Relaxed structures: amorphous SiO2/HfO2 with an oxide layer of 50% Be and 50% Li

Each slab has the added oxide between SiO2 below and HfO2 above. Learned potentials melted, quenched and relaxed it. DFT then relaxed only its middle, for up to 12 steps.

A slab (Be4Hf24Li4O102Si24), relaxed in r2SCAN:
158
Lattice="10.5 0 0 0 10.5 0 0 0 28" pbc="T T F"
O 5.676 0.878 5.361
O 5.989 3.707 5.494
O 4.788 8.552 5.577
O 7.83 5.786 5.769
O 5.156 6.067 6.124
Si 5.959 2.256 6.244
O -0.001 6.681 6.216
Si 5.198 10.013 6.181
Si 6.423 5.077 6.27
O 2.629 6.923 6.256
Si 4.192 7.309 6.483
O 2.158 2.069 6.638
O 1.403 4.589 6.633
Si 8.938 6.659 6.624
O 8.448 8.192 6.617
O 3.774 10.405 6.85
O 8.978 0.225 6.852
O 7.445 2.252 6.867
Si 1.363 6.176 6.956
O 10.113 2.678 7.16
O 6.44 9.789 7.202
O 4.737 2.256 7.344
Si 1.163 3.161 7.32
Si 3.377 1.341 7.434
Si 8.029 9.513 7.41
Si 8.837 1.728 7.464
O 6.666 4.734 7.864
O 8.926 6.031 8.134
O 4.245 7.67 8.081
O 1.363 6.406 8.584
O 6.693 7.176 8.705
Si 7.486 5.762 8.818
O 2.813 1.052 8.931
O 1.645 3.34 8.875
O 8.263 9.516 9.02
O 8.643 1.626 9.072
Si 5.213 7.354 9.322
Si 2.442 2.344 9.873
Si 8.249 0.35 9.979
O 4.84 5.963 10.11
Si 0.983 6.351 10.152
O 3.835 3.008 10.391
O 7.346 5.291 10.368
O 9.918 6.699 10.466
O 5.485 8.455 10.49
O 6.765 0.508 10.609
O 1.909 7.471 10.864
O 1.24 4.956 10.99
O 9.277 0.53 11.233
O 1.596 2.031 11.231
Si 5.947 5.491 11.225
O 8.048 8.091 11.716
Si 6.416 8.224 11.832
Si 4.428 3.032 11.915
Si 9.32 7.08 11.94
O 5.634 4.11 11.976
Li 2.655 0.52 12.25
Si 6.298 0.603 12.17
O 4.97 1.526 12.217
O 6.025 6.702 12.332
O 9.399 3.114 12.384
Hf 1.358 3.705 12.434
Si 9.063 1.473 12.548
Si 1.703 7.699 12.47
O 8.852 5.724 12.741
O 0.069 7.767 12.705
O 6.077 9.567 12.694
O 2.336 9.163 12.809
O 3.226 3.497 12.886
O 7.503 1.327 12.985
O 2.481 6.584 13.318
Si 9.155 4.343 13.539
O 10.105 1.005 13.65
O 3.167 0.634 14.051
O 0.236 4.376 14.065
Si 2.725 9.639 14.369
O 8.112 4.017 14.693
Li 6.309 5.229 14.913
O 3.807 8.576 14.981
O 1.335 9.52 15.217
O 0.799 6.697 15.284
Be 3.332 1.462 15.43
O 4.483 5.605 15.376
Hf 2.861 6.695 15.362
Hf 0.23 0.676 15.465
O 4.474 2.535 15.534
Be 0.59 5.211 15.497
O 1.723 1.96 15.73
O 8.819 7.755 15.756
Be 10.295 7.571 16.015
O 2.166 4.752 16.163
O 3.446 0.247 16.596
O 9.87 2.279 16.6
O 6.391 9.95 16.639
Hf 4.274 4.022 16.663
O 10.005 4.815 16.688
Hf 8.24 3.574 16.848
O 6.422 4.515 16.767
O 9.519 10.212 16.756
Hf 4.645 9.119 16.985
Hf 7.884 8.714 17.174
Hf 1.166 3.297 17.324
O 2.903 7.669 17.302
O 5.929 7.512 17.354
O 0.263 7.598 17.6
O 3.083 2.772 17.893
Be 1.589 8.383 17.854
O 7.802 2.032 18.029
Hf 2.756 0.775 18.425
Hf 9.424 0.922 18.374
Hf 6.442 5.885 18.359
Hf 9.878 6.028 18.426
Li 6.488 0.607 18.524
O 8.158 7.132 18.496
O 0.861 1.694 18.551
O 8.224 4.631 18.669
O 4.641 4.97 18.663
Li 3.007 6.091 18.669
O 1.449 9.683 18.692
O 0.986 4.724 18.84
O 4.456 9.979 18.81
O 8.156 9.908 18.88
O 2.858 0.628 20.484
O 6.357 0.632 20.484
O 9.85 0.633 20.485
O 2.859 5.878 20.483
O 6.356 5.881 20.483
O 9.85 5.882 20.483
O 2.862 3.353 20.675
O 6.363 3.355 20.68
O 9.862 3.357 20.681
O 2.863 8.603 20.676
O 6.363 8.606 20.681
O 9.861 8.607 20.681
Hf 1.112 4.469 20.967
Hf 4.612 4.47 20.967
Hf 8.111 4.472 20.97
Hf 1.113 9.719 20.968
Hf 4.613 9.72 20.969
Hf 8.111 9.723 20.972
Hf 2.862 1.883 22.067
Hf 6.362 1.885 22.07
Hf 9.861 1.886 22.07
Hf 2.863 7.133 22.066
Hf 6.362 7.133 22.069
Hf 9.861 7.136 22.069
O 1.109 0.59 22.437
O 4.613 0.59 22.44
O 8.107 0.593 22.444
O 1.109 5.84 22.435
O 4.612 5.839 22.439
O 8.107 5.842 22.442
O 1.115 3.031 22.494
O 4.61 3.032 22.494
O 8.113 3.035 22.496
O 1.115 8.281 22.493
O 4.612 8.281 22.495
O 8.114 8.284 22.496

A slab (Be4Hf24Li4O102Si24), relaxed in r2SCAN:
158
Lattice="10.5 0 0 0 10.5 0 0 0 27" pbc="T T F"
O 1.223 1.496 5.085
O 0.797 4.043 5.077
O 8.543 4.627 5.053
O 10.306 6.548 5.075
O 5.775 4.204 5.314
O 3.434 2.932 5.369
O 0.224 9.252 5.413
Si 10.056 5 5.558
Si 1.808 2.898 5.694
Si 1.114 0.074 5.866
Si 7.151 4.893 5.877
O 6.842 6.506 5.91
O 2.092 7.518 5.906
O 2.669 10.062 5.919
Si 0.482 7.724 5.958
O 4.549 8.046 6.215
Si 4.738 3.371 6.272
Si 3.081 8.616 6.553
Si 5.918 7.465 6.847
O 5.706 2.26 7.042
O 0.391 0.531 7.234
O 10.038 4.964 7.189
O 1.788 3.089 7.331
O 7.397 4.171 7.324
O 6.677 8.809 7.328
O 8.363 1.619 7.419
O 4.088 4.281 7.468
O 0.072 7.45 7.533
Si 7.131 2.637 7.809
Si 9.507 0.617 8.041
O 5.611 6.534 8.139
O 2.691 8.867 8.119
O 8.942 9.605 8.146
Si 2.647 4.184 8.203
O 1.87 5.605 8.193
Si 0.286 5.98 8.214
Si 7.537 9.067 8.674
O 7.003 2.528 9.419
O 9.893 1.111 9.543
O 7.663 7.641 9.459
Si 6.39 6.579 9.591
O 6.618 10.055 9.627
O 2.818 3.639 9.696
O 10.218 5.802 9.669
Si 2.719 9.218 9.682
O 3.876 10.424 9.776
O 6.733 5.114 10.033
O 1.284 9.475 10.303
Si 5.306 10.441 10.519
O 3.273 7.968 10.57
O 5.617 7.155 10.915
Si 7.054 2.198 10.981
Si 9.756 0.745 11.118
Be 0.243 8.718 11.135
Si 2.935 4.179 11.223
Be 5.869 4.671 11.187
Si 0.221 5.773 11.209
O 5.683 1.348 11.288
O 1.752 5.296 11.415
O 8.324 1.426 11.515
O 4.422 4.662 11.527
O 9.586 9.688 11.508
O 10.463 7.28 11.717
Si 4.435 7.919 11.676
O 9.727 4.587 11.804
O 5.066 9.454 11.81
O 7.043 3.586 11.926
Li 8.504 7.936 11.911
O 0.384 1.448 12.051
O 2.608 2.913 12.175
Si 8.281 4.587 12.519
O 7.704 6.074 12.595
Si 1.5 2.129 13.024
O 3.945 7.482 13.136
Li 4.881 0.189 13.223
O 2.26 0.886 13.788
O 8.202 8.337 13.786
Li 0.958 9.988 13.915
O 0.843 3.116 14.145
O 8.565 4.333 14.123
O 8.611 1.4 14.275
O 1.669 8.347 14.32
Hf 8.398 6.546 14.533
Si 2.947 7.368 14.456
O 5.952 9.946 14.494
O 2.387 5.863 14.652
Hf 8.026 10.09 14.706
Be 2.925 1.226 15.115
Hf 9.563 2.839 15.219
O 10.018 9.545 15.348
Be 0.501 8.171 15.381
O 10.133 6.776 15.518
O 3.249 2.621 15.605
O 3.872 7.848 15.78
Hf 2.263 4.319 15.928
O 7.136 6.474 15.962
O 3.622 0.306 16.15
O 0.224 1.406 16.281
Hf 5.205 9.611 16.317
O 3.986 5.085 16.546
O 0.283 4.17 16.629
O 7.26 10.343 16.556
Li 5.747 4.511 16.849
O 8.505 2.813 16.95
O 1.103 8.288 16.968
O 5.605 2.717 17.333
Hf 0 9.942 17.298
Hf 3.837 1.839 17.595
Hf 0.082 6.596 17.567
Hf 3.972 6.692 17.618
Hf 7.219 1.521 17.734
O 5.58 8.181 17.664
O 9.11 8.275 17.75
Hf 7.382 7.172 17.829
Hf 0.431 2.456 17.935
O 2.273 3.14 17.907
O 1.982 5.947 18.072
O 5.324 0.366 18.161
O 1.628 0.53 18.208
O 8.868 5.721 18.241
O 9.096 0.592 18.296
O 5.658 5.761 18.282
O 0.203 1.695 19.849
O 3.71 1.691 19.844
O 7.215 1.692 19.844
O 3.719 6.946 19.849
O 0.213 6.947 19.858
O 7.214 6.944 19.853
O 0.211 4.421 20.047
O 3.714 4.418 20.035
O 7.213 4.417 20.044
O 0.209 9.666 20.05
O 3.71 9.666 20.043
O 7.213 9.664 20.045
Hf 1.959 0.283 20.332
Hf 5.462 0.28 20.326
Hf 8.959 0.284 20.333
Hf 1.964 5.537 20.333
Hf 5.464 5.535 20.332
Hf 8.961 5.536 20.339
Hf 0.209 2.948 21.433
Hf 3.712 2.948 21.425
Hf 7.21 2.944 21.43
Hf 0.211 8.2 21.443
Hf 3.712 8.197 21.436
Hf 7.211 8.196 21.439
O 1.959 1.656 21.8
O 5.462 1.652 21.795
O 8.957 1.653 21.806
O 1.97 6.905 21.808
O 5.463 6.902 21.809
O 8.96 6.904 21.815
O 1.965 4.096 21.855
O 5.458 4.094 21.856
O 8.959 4.095 21.863
O 1.961 9.348 21.863
O 5.461 9.346 21.859
O 8.959 9.347 21.867

A slab (Be4Hf24Li4O102Si24), relaxed in r2SCAN:
158
Lattice="10.5 0 0 0 10.5 0 0 0 28" pbc="T T F"
O 4.267 8.167 5.445
O 5.078 5.465 5.498
O 4.216 2.88 5.573
O 3.462 0.288 5.688
O 9.48 2.924 5.885
O 6.843 3.628 5.937
O 1.594 2.156 5.967
Si 5.203 6.975 6.124
O 1.657 8.867 6.084
Si 3.172 1.799 6.244
Si 5.261 3.991 6.198
O 6.788 7.422 6.226
Si 3.259 9.254 6.195
O 10.28 0.239 6.32
O 8.656 5.58 6.408
Si 0.085 1.847 6.516
Si 8.335 3.964 6.512
O 9.494 8.159 6.456
Si 0.212 9.227 6.807
Si 8.275 7.118 6.888
O 4.516 6.729 7.564
O 4.916 3.97 7.811
O 3.715 9.208 7.766
O 3.427 1.845 7.855
O 0.013 2.103 8.118
O 8.313 3.641 8.092
O 0.502 9.185 8.426
O 8.092 7.309 8.508
Si 3.869 7.798 8.563
Si 4.4 2.756 8.784
Li 1.581 0.781 9.019
Si 9.313 2.744 8.986
O 2.362 7.375 8.991
O 5.733 1.923 9.179
O 8.338 1.426 9.299
O 10.419 6.999 9.599
Si 1.054 8.111 9.557
O 6.443 10.085 9.789
Si 8.852 6.872 9.873
O 4.759 8.077 9.877
Si 6.889 1.135 9.977
O 3.656 3.36 10.036
O 8.736 5.346 10.297
O 9.704 3.168 10.485
O 1.644 1.083 10.726
Si 5.277 9.385 10.695
O 1.338 8.807 10.94
O 4.069 10.401 11.011
O 8.246 7.675 11.1
Li 0.044 1.58 11.441
Si 8.984 4.303 11.498
O 6.932 1.499 11.579
Si 3.443 3.607 11.651
Si 2.813 0.717 11.751
O 2.206 4.572 11.805
O 6.079 8.905 12.03
O 8.529 10.043 11.974
O 7.486 4.3 12.124
Si 7.687 8.672 12.208
O 4.852 4.176 12.268
O 3.362 2.136 12.352
Si 7.95 0.88 12.724
O 10.047 4.254 12.735
Be 1.167 5.224 12.76
O 0.54 6.7 12.751
Hf 1.701 8.278 12.846
O 9.232 1.832 12.895
Si 6.164 4.72 12.986
O 2.318 10.325 13.004
O 5.907 6.324 13.242
O 3.481 7.53 13.238
Be 9.774 2.995 13.686
O 7.98 8.195 13.724
Li 9.46 7.003 13.909
O 7.301 0.409 14.129
Si 4.723 7.044 14.127
O 1.664 4.966 14.269
O 6.494 4.14 14.474
O 0.777 8.845 14.562
Li 1.738 0.157 14.696
O 8.824 5.385 14.993
O 5.33 8.337 14.986
O 10.116 2.888 15.191
Be 2.882 5.001 15.15
O 4.176 5.872 15.178
Hf 7.129 9.256 15.276
Si 7.45 4.803 15.607
Hf 0.226 4.916 15.668
Hf 1.167 8.302 16.391
O 2.38 4.497 16.541
O 0.225 6.652 16.481
O 2.194 10.191 16.516
O 6.681 5.838 16.607
O 8.273 8.317 16.632
O 4.193 1.161 16.7
O 7.794 3.564 16.662
O 3.03 7.694 16.688
O 6.187 10.153 16.942
O 8.778 0.443 17.025
Hf 4.184 9.484 16.994
Hf 9.509 2.379 17.082
O 4.89 3.885 17.293
Hf 4.305 6.046 17.389
O 10.434 4.196 17.573
Be 9.095 9.369 17.568
Si 4.485 2.345 17.696
O 5.299 7.872 17.747
O 0.175 9.31 17.932
O 0.755 1.922 18.029
Hf 7.171 7.272 18.296
Hf 1.585 0.174 18.391
Hf 7.223 0.571 18.402
Hf 1.774 3.949 18.366
Hf 6.774 4.143 18.45
O 5.835 2.082 18.603
O 8.36 2.299 18.835
O 3.183 2.398 18.751
O 2.968 5.56 18.821
O 8.24 5.643 18.837
O 3.333 9.645 18.791
O 5.689 5.754 18.9
O 8.119 9.221 18.88
O 1.876 0.482 20.498
O 7.126 0.479 20.499
O 1.876 3.98 20.5
O 7.123 3.982 20.5
O 1.876 7.481 20.498
O 7.126 7.477 20.498
O 4.403 0.482 20.7
O 9.656 0.478 20.698
O 4.404 3.984 20.699
O 9.654 3.976 20.7
O 4.405 7.482 20.697
O 9.654 7.479 20.696
Hf 3.293 2.232 20.983
Hf 8.543 2.227 20.984
Hf 3.292 5.733 20.984
Hf 8.543 5.728 20.983
Hf 3.293 9.231 20.983
Hf 8.544 9.23 20.983
Hf 0.632 0.477 22.086
Hf 5.879 0.48 22.086
Hf 0.629 3.976 22.086
Hf 5.878 3.981 22.087
Hf 0.629 7.477 22.085
Hf 5.881 7.48 22.085
O 1.927 2.229 22.456
O 4.733 2.233 22.512
O 7.174 2.229 22.455
O 9.986 2.226 22.511
O 1.927 5.731 22.457
O 4.736 5.734 22.51
O 7.178 5.732 22.458
O 9.987 5.728 22.508
O 1.927 9.229 22.456
O 4.735 9.23 22.51
O 7.176 9.232 22.455
O 9.986 9.227 22.51

A slab (Be4Hf24Li4O102Si24), relaxed in r2SCAN:
158
Lattice="10.5 0 0 0 10.5 0 0 0 28" pbc="T T F"
O 6.141 0.869 5.44
O 5.346 5.989 5.618
O 4.824 8.987 5.561
O 8.602 1.873 5.727
O 6.362 3.542 5.667
O 3.577 0.885 6.06
Si 7.016 2.098 6.067
Si 4.957 0.007 6.168
O 0.947 1.643 6.201
O 10.083 3.88 6.19
Si 5.143 7.518 6.228
O 1.465 5.712 6.294
O 9.335 6.486 6.251
Si 9.977 2.309 6.536
Si 5.979 4.816 6.596
Si 10.425 5.354 6.746
O 6.708 7.78 6.708
Si 2.174 0.802 6.881
O 1.809 9.721 6.852
Si 7.979 6.825 7.126
O 3.753 7.246 7.091
O 7.331 5.355 7.315
Si 2.366 6.455 7.445
O 6.782 2.084 7.679
O 5.356 10.391 7.766
O 5.014 4.557 7.877
O 1.222 7.476 7.99
O 9.706 1.882 8.082
Si 1.21 9.049 8.2
O 10.347 5.186 8.361
O 8.545 7.534 8.446
Si 6.513 0.741 8.537
O 2.41 1.189 8.477
O 10.334 9.829 8.475
O 2.702 5.34 8.572
O 7.905 10.429 8.555
Si 9.359 0.531 8.916
Si 4.13 4.897 9.193
O 2.148 9.347 9.564
Si 2.798 2.043 9.805
O 3.696 3.403 9.789
Si 9.866 4.794 9.93
O 6.107 1.264 9.999
Si 8.586 7.332 10.027
O 8.498 5.721 10.245
O 4.781 5.88 10.268
O 9.536 0.782 10.476
O 1.375 2.222 10.537
O 3.623 0.996 10.72
O 9.354 3.467 10.673
O 9.957 7.809 10.746
O 7.39 8.149 10.65
O 0.617 5.438 10.759
O 5.369 9.569 11.129
Si 5.134 0.66 11.153
Li 7.555 4.015 11.191
Si 2.172 9.262 11.198
Si 0.327 1.27 11.328
O 1.929 7.679 11.416
Si 0.565 6.869 11.494
O 1.044 10.343 11.802
Si 5.075 5.776 11.886
Si 6.425 8.573 11.855
O 5.882 4.371 12.062
O 5.793 7.154 12.364
O 3.231 9.527 12.43
O 5.487 1.455 12.529
Be 9.276 3.051 12.473
O 10.351 1.917 12.686
Be 5.285 3.075 12.704
O 3.706 5.667 12.728
O 7.805 2.533 12.966
O 7.159 9.459 12.977
O 0.254 6.616 13.06
O 9.452 4.344 13.344
O 1.596 4.279 13.399
Be 2.53 10.237 13.491
Hf 7.355 0.802 13.749
O 4.127 3.286 13.72
Si 3.139 4.572 13.787
Si 0.255 5.133 13.759
Li 0.199 0.661 13.941
Li 7.988 4.012 14.474
O 2.031 0.326 14.743
O 9.06 0.581 14.83
Li 4.591 1.858 14.882
O 6.175 0.896 15.329
O 3.078 5.214 15.268
O 0.251 5.476 15.363
O 7.617 5.667 15.428
O 8.064 2.942 16.375
O 3.751 2.002 16.532
O 0.615 2.415 16.514
O 0.602 7.643 16.544
Hf 2.067 0.933 16.649
Hf 9.267 1.345 16.607
Hf 9.269 6.355 16.608
O 7.674 7.826 16.593
Be 6.343 0.33 16.723
Hf 2.05 6.078 16.7
Hf 6.24 6.229 16.73
O 4.173 7.075 16.712
O 0.19 0.012 17.378
O 5.562 4.449 17.404
O 7.796 0.221 17.453
O 5.569 9.751 17.538
O 2.621 9.764 17.654
O 0.132 5.322 17.788
O 2.563 4.544 17.91
O 7.885 5.47 17.914
Hf 4.108 3.171 18.067
Hf 7.432 3.533 18.125
Hf 4.125 8.477 18.103
Hf 0.729 8.764 18.146
Hf 0.712 3.507 18.225
Hf 7.475 8.887 18.204
O 9.346 2.511 18.624
O 2.306 7.389 18.622
O 5.953 7.438 18.643
O 9.354 7.884 18.57
O 2.286 2.099 18.667
O 5.872 2.249 18.681
O 0.61 3.436 20.308
O 4.103 3.439 20.306
O 7.611 3.436 20.305
O 0.608 8.685 20.303
O 4.103 8.688 20.303
O 7.611 8.686 20.3
O 0.613 0.909 20.497
O 4.111 0.913 20.497
O 7.613 0.911 20.498
O 0.614 6.158 20.498
O 4.111 6.162 20.497
O 7.613 6.16 20.492
Hf 2.361 2.03 20.79
Hf 5.863 2.028 20.789
Hf 9.363 2.027 20.79
Hf 2.361 7.279 20.789
Hf 5.863 7.277 20.784
Hf 9.364 7.277 20.785
Hf 0.613 4.692 21.892
Hf 4.111 4.695 21.889
Hf 7.614 4.694 21.885
Hf 0.612 9.941 21.887
Hf 4.111 9.944 21.887
Hf 7.612 9.94 21.886
O 2.363 0.594 22.316
O 5.862 0.592 22.315
O 9.363 0.59 22.317
O 2.361 3.403 22.262
O 5.861 3.403 22.257
O 9.363 3.4 22.26
O 2.364 5.845 22.319
O 5.865 5.843 22.312
O 9.361 5.843 22.314
O 9.361 8.649 22.255
O 2.359 8.652 22.258
O 5.862 8.652 22.252

A slab (Be4Hf24Li4O102Si24), relaxed in r2SCAN:
158
Lattice="10.5 0 0 0 10.5 0 0 0 27" pbc="T T F"
O 1.266 4.502 5.032
O 0.423 7.21 5.141
O 9.204 5.132 5.209
O 2.024 1.841 5.358
O 6.231 4.824 5.397
O 1.295 9.807 5.425
O 7.524 7.031 5.466
O 6.347 9.361 5.547
Si 0.225 5.643 5.597
O 9.134 9.117 5.58
O 3.734 3.728 5.741
Si 7.704 5.474 5.804
Si 2.143 3.384 5.861
Si 0.193 8.676 5.865
O 3.873 10.435 5.949
Si 7.675 8.526 6.027
Si 2.305 0.413 6.091
Si 4.957 4.532 6.426
Si 5.14 9.681 6.622
O 4.251 5.845 7.064
O 0.579 5.734 7.19
O 1.551 3.405 7.403
O 7.866 5.01 7.352
O 4.654 8.32 7.361
O 0.396 8.59 7.457
O 5.615 3.677 7.642
O 2.048 0.667 7.675
O 7.579 8.41 7.653
O 5.914 10.472 7.824
O 7.849 2.363 8.091
Si 7.139 3.821 8.171
Si 4.088 7.032 8.151
Si 1.022 4.642 8.315
O 2.556 7.418 8.502
Si 7.001 9.549 8.647
Si 1.189 8.236 8.805
O 8.266 0.003 9.013
Li 5.059 1.479 8.954
O 2.454 4.949 9.165
Si 2.179 0.499 9.285
O 5.125 6.645 9.303
O 10.461 4.242 9.425
Si 8.028 1.507 9.487
O 3.702 0.518 9.635
O 6.829 4.494 9.656
O 1.487 9.548 9.701
O 0.332 7.26 9.764
O 6.318 8.99 9.935
O 1.234 1.54 10.105
O 6.625 1.71 10.316
Si 5.847 5.627 10.329
O 9.2 2.01 10.418
Si 2.856 4.875 10.731
Li 4.696 9.883 10.668
Be 10.052 4.208 10.897
O 4.482 5.03 11.063
Si 0.1 1.761 11.229
O 2.609 3.402 11.32
Si 0.406 6.642 11.268
Be 6.381 8.245 11.312
O 9.622 5.604 11.401
O 6.689 6.477 11.415
O 1.869 5.932 11.493
O 4.602 1.709 11.835
Li 0.953 9.297 11.827
Si 6.21 1.902 11.943
O 5.055 8.693 12
O 0.019 3.18 12.087
O 10.497 0.469 12.184
O 7.684 8.621 12.216
Si 3.37 2.535 12.443
O 10.485 7.727 12.362
O 6.548 3.334 12.578
O 6.716 0.564 12.678
Hf 8.481 6.76 12.826
O 2.424 9.084 13.104
O 2.384 1.611 13.28
Si 7.365 9.736 13.394
Be 9.798 0.655 13.533
O 3.933 3.556 13.579
Hf 5.578 4.926 13.675
Hf 4.274 8.424 13.703
O 4.411 6.487 13.826
O 10.258 5.585 14.038
O 7.243 5.885 14.143
O 8.677 10.363 14.069
O 8.788 7.884 14.418
Hf 1.948 10.47 14.448
Hf 0.1 3.628 14.461
O 6.372 8.966 14.47
O 0.053 1.443 14.638
Hf 0.059 7.234 15.241
O 3.748 9.771 15.168
O 0.558 9.336 15.429
Hf 3.553 2.881 15.532
O 1.735 3.906 15.543
O 5.22 4.386 15.571
O 9.372 3.728 15.925
O 2.59 1.206 16.015
O 5.176 1.534 16.015
Hf 7.436 7.781 16.034
O 7.965 1.416 16.066
O 1.615 6.57 16.23
Hf 9.574 0.235 16.286
Be 3.93 0.37 16.269
O 9.082 6.517 16.469
O 8.5 9.149 16.748
Si 6.617 1.708 16.821
O 5.839 8.447 17.208
O 3.538 3.521 17.396
Hf 1.982 5.04 17.393
Hf 8.773 4.78 17.465
O 6.746 3.159 17.557
Hf 5.283 4.682 17.579
O 6.987 5.832 17.842
Li 1.773 10.272 17.807
O 3.941 10.395 17.794
O 0.05 0.601 17.914
O 6.535 0.463 17.956
O 3.701 5.93 18.034
Si 5.406 9.731 18.006
O 0.103 5.254 18.083
O 1.832 4.5 19.666
O 5.336 4.491 19.669
O 8.832 4.495 19.666
O 1.827 9.745 19.666
O 5.334 9.742 19.671
O 8.824 9.745 19.669
O 1.833 1.77 19.868
O 5.333 1.766 19.875
O 8.831 1.77 19.87
O 1.831 7.022 19.852
O 5.33 7.016 19.86
O 8.828 7.019 19.856
Hf 0.079 5.905 20.144
Hf 3.578 5.903 20.15
Hf 7.08 5.9 20.15
Hf 0.08 0.655 20.155
Hf 3.58 0.655 20.162
Hf 7.081 0.653 20.163
Hf 1.829 8.486 21.245
Hf 5.331 8.483 21.25
Hf 8.829 8.484 21.248
Hf 1.833 3.241 21.252
Hf 5.334 3.238 21.256
Hf 8.834 3.241 21.254
O 0.082 4.53 21.617
O 3.58 4.529 21.622
O 7.085 4.528 21.625
O 0.075 9.775 21.62
O 3.575 9.774 21.624
O 7.078 9.772 21.63
O 0.084 2.09 21.683
O 3.582 2.089 21.688
O 7.084 2.087 21.691
O 0.08 7.334 21.672
O 3.577 7.334 21.676
O 7.079 7.332 21.676

A slab (Be4Hf24Li4O102Si24), relaxed in r2SCAN:
158
Lattice="10.5 0 0 0 10.5 0 0 0 28" pbc="T T F"
O 4.432 2.27 5.466
O 1.666 3.479 5.582
O 6.175 0.134 5.751
O 9.395 3.806 5.81
O 7.003 2.709 5.883
O 8.606 9.774 6.135
Si 5.783 1.675 6.193
Si 3.135 2.977 6.199
O 7.207 5.324 6.426
O 6.801 7.912 6.408
Si 0.353 3.848 6.534
Si 7.929 3.869 6.536
O 0.163 8.031 6.457
Si 7.053 9.508 6.577
O 0.58 0.2 6.691
O 3.737 4.37 6.764
O 2.503 6.864 6.91
Si 10.016 9.482 6.874
O 2.725 1.775 7.204
O 0.433 5.36 7.151
Si 6.63 6.561 7.313
Si 0.928 6.899 7.364
Si 3.577 5.791 7.509
O 5.041 6.431 7.601
Si 1.262 1.297 7.694
O 0.365 2.667 7.681
O 5.627 1.62 7.827
O 8.175 3.65 8.123
O 6.676 9.743 8.15
O 9.646 9.429 8.442
O 7.392 6.573 8.757
Si 6.426 0.661 8.885
O 2.892 5.455 8.941
O 0.65 7.372 8.919
O 1.536 0.612 9.122
O 7.923 1.244 9.148
Si 8.573 4.416 9.507
O 9.926 5.323 9.631
Si 10.278 8.541 9.633
O 5.541 0.249 10.173
Li 6.2 6.458 10.195
O 9.126 3.115 10.418
Si 3.414 5.285 10.449
O 4.101 3.795 10.526
O 9.128 7.805 10.542
Si 8.018 1.97 10.614
Si 1.502 0.24 10.705
O 6.583 2.753 10.695
O 0.629 9.359 10.726
O 7.88 5.312 10.844
Si 9.259 6.233 10.819
Li 0.491 3.008 10.951
O 4.42 6.367 10.996
O 3.031 10.269 11.126
O 1.98 5.175 11.261
Si 4.542 0.211 11.43
Si 5.179 3.069 11.438
O 0.95 1.396 11.615
O 8.355 1.136 11.946
O 4.558 1.711 12.031
O 10.127 6.141 12.21
Si 1.074 5.444 12.55
O 5.127 9.698 12.559
O 5.536 4.014 12.66
Li 4.294 6.831 12.793
O 0.655 3.926 13.012
Si 8.722 0.821 13.491
O 1.849 6.283 13.662
Li 8.969 7.894 13.728
O 9.218 9.82 13.683
O 2.184 1.848 14.017
Si 0.807 2.719 14.038
Be 2.3 0.282 14.117
Si 5.655 4.509 14.143
Si 4.673 9.465 14.099
O 9.936 1.831 14.151
O 5.444 6.067 14.2
O 3.702 8.178 14.21
O 7.428 1.218 14.395
O 1.348 9.664 14.456
O 3.791 0.235 14.6
O 7.144 4.106 14.772
Be 10.261 9.585 14.851
O 7.97 6.73 14.978
O 5.972 9.139 15.018
O 4.836 3.391 15.088
Hf 1.894 7.728 15.052
Be 8.102 5.237 15.173
O 10.341 7.973 15.19
O 1.032 3.249 15.615
Hf 6.674 2.29 15.849
Hf 3.316 2.099 15.873
Hf 6.31 7.436 15.917
O 9.681 10.417 16.203
O 8.942 5.037 16.435
O 1.207 6.133 16.425
O 5.049 1.224 16.59
O 4.84 6.159 16.636
O 1.823 0.89 16.659
Hf 10.421 1.825 16.703
O 8.47 2.356 16.822
Hf 9.729 6.949 16.804
O 2.629 8.334 16.976
O 7.97 8.121 17.162
O 3.231 3.552 17.377
Be 3.869 7.271 17.473
O 6.443 3.379 17.616
O 5.13 8.332 17.56
Hf 1.502 4.768 17.847
Hf 8.805 9.77 17.93
Hf 5.05 4.756 18.008
O 10.444 8.515 18.028
Hf 1.605 9.807 17.98
Hf 5.162 10.2 17.995
O 0.014 3.323 18.085
Hf 8.44 4.095 18.084
O 7.016 0.308 18.408
O 10.412 0.611 18.497
O 6.914 5.64 18.499
O 10.252 5.813 18.519
O 3.277 6.015 18.503
O 3.354 0.271 18.568
O 1.621 4.599 20.126
O 5.12 4.602 20.124
O 8.63 4.601 20.125
O 1.623 9.849 20.125
O 8.63 9.849 20.125
O 5.124 9.853 20.125
O 1.622 1.877 20.321
O 5.119 1.88 20.318
O 8.62 1.878 20.323
O 1.619 7.127 20.324
O 5.118 7.129 20.321
O 8.616 7.127 20.323
Hf 3.37 0.766 20.608
Hf 6.869 0.768 20.609
Hf 10.371 0.764 20.608
Hf 3.368 6.017 20.61
Hf 6.867 6.016 20.611
Hf 10.368 6.014 20.611
Hf 1.622 3.351 21.71
Hf 5.119 3.352 21.708
Hf 8.623 3.351 21.709
Hf 1.62 8.602 21.71
Hf 5.119 8.602 21.71
Hf 8.62 8.601 21.71
O 3.372 2.205 22.134
O 6.868 2.206 22.134
O 10.371 2.205 22.132
O 3.369 4.647 22.083
O 6.871 4.645 22.08
O 10.372 4.646 22.085
O 3.37 7.456 22.136
O 6.865 7.455 22.138
O 10.367 7.454 22.135
O 3.369 9.897 22.081
O 6.871 9.896 22.079
O 10.371 9.895 22.083
